Relaxed structures: P63/mmc Sm(0001) on Fm-3m BaF2(110)

12 cells of Sm(0001) on 5 of BaF2(110), with [1-210] along [1-11]; the film is strained by −0.1% and −2.1% in the plane and +0.8% along its normal. The learned potential PET-MAD placed the film on the substrate, for up to three pairs of terminations. DFT then relaxed up to 6 Å on each side of the interface, with the rest of the substrate held and the rest of the film rigid, and the same atoms of each slab alone.

The interface (Ba45F90Sm48), relaxed in r2SCAN+rVV10:
183
Lattice="-8.7048 6.1552 0 -4.3524 -12.3104 0 0 0 43.2" pbc="T T F"
F -10.88 -7.58 7.048
F -6.527 -7.58 7.048
F -10.88 -1.425 7.048
F -6.528 -1.425 7.048
F -2.175 -1.425 7.048
Ba -8.706 -6.155 7.136
Ba -4.354 -6.155 7.136
F -10.881 -4.731 7.059
F -6.528 -4.731 7.059
F -2.176 -4.731 7.059
Ba -8.706 0 7.136
Ba -4.354 0 7.136
Ba -0.001 0 7.136
F -6.528 1.424 7.059
F -2.176 1.424 7.059
Ba -6.531 -9.231 9.114
Ba -10.884 -3.076 9.114
Ba -6.531 -3.076 9.114
Ba -2.179 -3.076 9.114
Ba -6.531 3.079 9.114
F -4.352 -10.782 9.193
F -8.706 -7.682 9.192
F -4.354 -7.682 9.192
F -8.705 -4.627 9.193
F -4.352 -4.627 9.193
F -8.706 -1.526 9.192
F -4.354 -1.527 9.192
F -8.705 1.529 9.193
F -4.352 1.529 9.193
F -8.706 4.629 9.192
F -6.53 -10.765 11.355
F -6.528 -7.7 11.355
Ba -8.707 -6.155 11.388
Ba -4.354 -6.155 11.388
F -10.882 -4.61 11.355
F -6.53 -4.61 11.355
F -2.177 -4.61 11.355
F -10.88 -1.545 11.355
F -6.528 -1.545 11.355
F -2.176 -1.545 11.355
Ba -8.707 0.001 11.388
Ba -4.354 0.001 11.388
Ba -0.002 0.001 11.388
F -6.53 1.545 11.355
F -6.528 4.61 11.355
F -4.352 -10.772 13.554
Ba -6.529 -9.233 13.554
F -8.705 -7.694 13.554
F -4.352 -7.694 13.554
F -8.705 -4.616 13.554
F -4.352 -4.616 13.554
Ba -10.881 -3.078 13.554
Ba -6.529 -3.078 13.554
Ba -2.176 -3.078 13.554
F -8.705 -1.539 13.554
F -4.352 -1.539 13.554
F -8.705 1.539 13.554
F -4.352 1.539 13.554
Ba -6.529 3.078 13.554
F -8.705 4.616 13.554
F -6.529 -7.694 15.73
Ba -8.705 -6.155 15.73
Ba -4.352 -6.155 15.73
F -10.881 -4.616 15.73
F -6.529 -4.616 15.73
F -2.176 -4.616 15.73
F -10.881 -1.539 15.73
F -6.529 -1.539 15.73
F -2.176 -1.539 15.73
Ba -8.705 0 15.73
Ba -4.352 0 15.73
Ba 0 0 15.73
F -6.529 1.539 15.73
F -2.176 1.539 15.73
F -6.529 4.616 15.73
F -4.352 -10.772 17.906
Ba -6.529 -9.233 17.906
F -8.705 -7.694 17.906
F -4.352 -7.694 17.906
F -8.705 -4.616 17.906
F -4.352 -4.616 17.906
Ba -10.881 -3.078 17.906
Ba -6.529 -3.078 17.906
Ba -2.176 -3.078 17.906
F -8.705 -1.539 17.906
F -4.352 -1.539 17.906
F -8.705 1.539 17.906
F -4.352 1.539 17.906
Ba -6.529 3.078 17.906
F -8.705 4.616 17.906
F -10.857 -7.669 20.039
Ba -4.374 -0.007 20.008
F -6.529 -7.714 20.103
Ba -13.051 -6.157 20.066
Ba -4.329 -6.185 20.095
Ba -8.7 -6.11 20.096
F -10.88 -4.573 20.118
F -6.514 -4.584 20.148
F -2.17 -4.621 20.067
F -10.875 -1.608 20.079
F -6.535 -1.553 20.13
F -2.208 -1.562 20.096
F -2.195 1.532 20.104
F -6.56 1.578 20.116
Ba -8.729 -0.019 20.153
F -4.399 1.618 22.062
F -4.46 -10.779 22.161
F -4.496 -7.805 22.195
F -8.531 -7.691 22.196
F -4.437 -4.596 22.242
F -4.335 -1.541 22.229
Ba -6.489 3.288 22.241
F -8.847 4.523 22.185
Ba -6.541 -9.268 22.326
F -8.648 -4.52 22.299
Ba -2.202 -3.192 22.259
Ba -10.922 -3.066 22.306
F -8.569 -1.584 22.338
F -8.549 1.627 22.317
Ba -6.502 -3.056 22.371
F -10.885 -0.302 22.757
F -10.861 -6.377 22.986
Ba -4.323 0.18 24.114
Ba -4.248 -6.251 24.227
Ba -8.718 6.114 24.219
Ba -8.687 -6.172 24.287
Ba -8.905 0.063 24.327
F -2.34 -1.551 24.534
F -5.105 2.812 24.607
F -3.554 -9.801 24.665
F -6.502 -7.72 24.741
F -6.389 -4.686 24.668
F -2.4 -4.295 24.722
F -6.479 -1.059 24.707
F -2.183 1.345 24.927
Sm -2.594 -2.823 26.546
Sm -12.032 -3.622 26.943
Sm -5.48 2.933 26.87
Sm -6.277 -4.388 27.014
Sm -6.472 -7.914 27.088
Sm -5.983 -0.821 27.097
Sm -2.42 0.843 27.246
Sm -3.209 -6.353 27.843
Sm -8.97 -2.244 27.766
Sm -8.135 5.048 27.788
Sm -9.353 -5.801 27.901
Sm -8.487 1.401 27.904
Sm -4.865 -2.71 29.967
Sm -5.582 -9.849 30.121
Sm -4.598 0.925 30.128
Sm -1.711 -1.195 30.218
Sm -8.527 -7.896 30.329
Sm -5.35 -6.255 30.324
Sm -2.026 -4.639 30.382
Sm -8.073 -4.206 30.449
Sm -11.088 -2.189 30.389
Sm -7.349 3.049 30.444
Sm -11.486 -5.646 30.483
Sm -7.729 -0.627 30.457
Sm -6.42 -7.945 33.293
Sm -3.156 -6.406 33.293
Sm -9.322 -5.894 33.293
Sm -6.057 -4.355 33.293
Sm -12.223 -3.842 33.293
Sm -2.793 -2.816 33.293
Sm -8.959 -2.303 33.293
Sm -5.695 -0.764 33.293
Sm -2.43 0.775 33.293
Sm -8.596 1.288 33.293
Sm -5.332 2.826 33.293
Sm -8.234 4.878 33.293
Sm -4.712 -11.69 36.097
Sm -7.614 -9.638 36.097
Sm -4.35 -8.099 36.097
Sm -10.516 -7.586 36.097
Sm -7.251 -6.047 36.097
Sm -3.987 -4.509 36.097
Sm -10.153 -3.996 36.097
Sm -6.889 -2.457 36.097
Sm -3.624 -0.918 36.097
Sm -9.79 -0.405 36.097
Sm -6.526 1.134 36.097
Sm -9.428 3.185 36.097

The strained slab of P63/mmc Sm(0001) alone (Sm48), relaxed in r2SCAN+rVV10:
48
Lattice="-8.7048 6.1552 0 -4.3524 -12.3104 0 0 0 21.6" pbc="T T F"
Sm -6.434 -8.103 6.461
Sm -3.17 -6.565 6.46
Sm -9.336 -6.051 6.457
Sm -6.071 -4.513 6.46
Sm -12.236 -3.999 6.461
Sm -2.807 -2.973 6.461
Sm -8.973 -2.46 6.462
Sm -5.709 -0.922 6.459
Sm -2.444 0.617 6.46
Sm -8.61 1.131 6.462
Sm -5.346 2.669 6.46
Sm -8.248 4.72 6.461
Sm -5.622 -10.017 9.256
Sm -8.524 -7.965 9.256
Sm -5.259 -6.427 9.256
Sm -11.425 -5.913 9.256
Sm -1.996 -4.888 9.256
Sm -8.162 -4.376 9.256
Sm -4.898 -2.836 9.256
Sm -11.063 -2.322 9.257
Sm -1.633 -1.297 9.257
Sm -7.798 -0.784 9.257
Sm -4.534 0.754 9.255
Sm -7.435 2.807 9.257
Sm -6.444 -8.103 12.256
Sm -3.18 -6.565 12.256
Sm -9.345 -6.052 12.256
Sm -6.081 -4.513 12.256
Sm -12.247 -4 12.256
Sm -2.817 -2.974 12.256
Sm -8.983 -2.461 12.256
Sm -5.719 -0.922 12.256
Sm -2.454 0.617 12.256
Sm -8.62 1.129 12.256
Sm -5.356 2.668 12.256
Sm -8.257 4.72 12.256
Sm -4.736 -11.848 15.06
Sm -7.638 -9.796 15.06
Sm -4.374 -8.257 15.06
Sm -10.539 -7.744 15.06
Sm -7.275 -6.206 15.06
Sm -4.011 -4.667 15.06
Sm -10.177 -4.154 15.06
Sm -6.912 -2.615 15.06
Sm -3.648 -1.076 15.06
Sm -9.814 -0.563 15.06
Sm -6.55 0.976 15.06
Sm -9.451 3.027 15.06
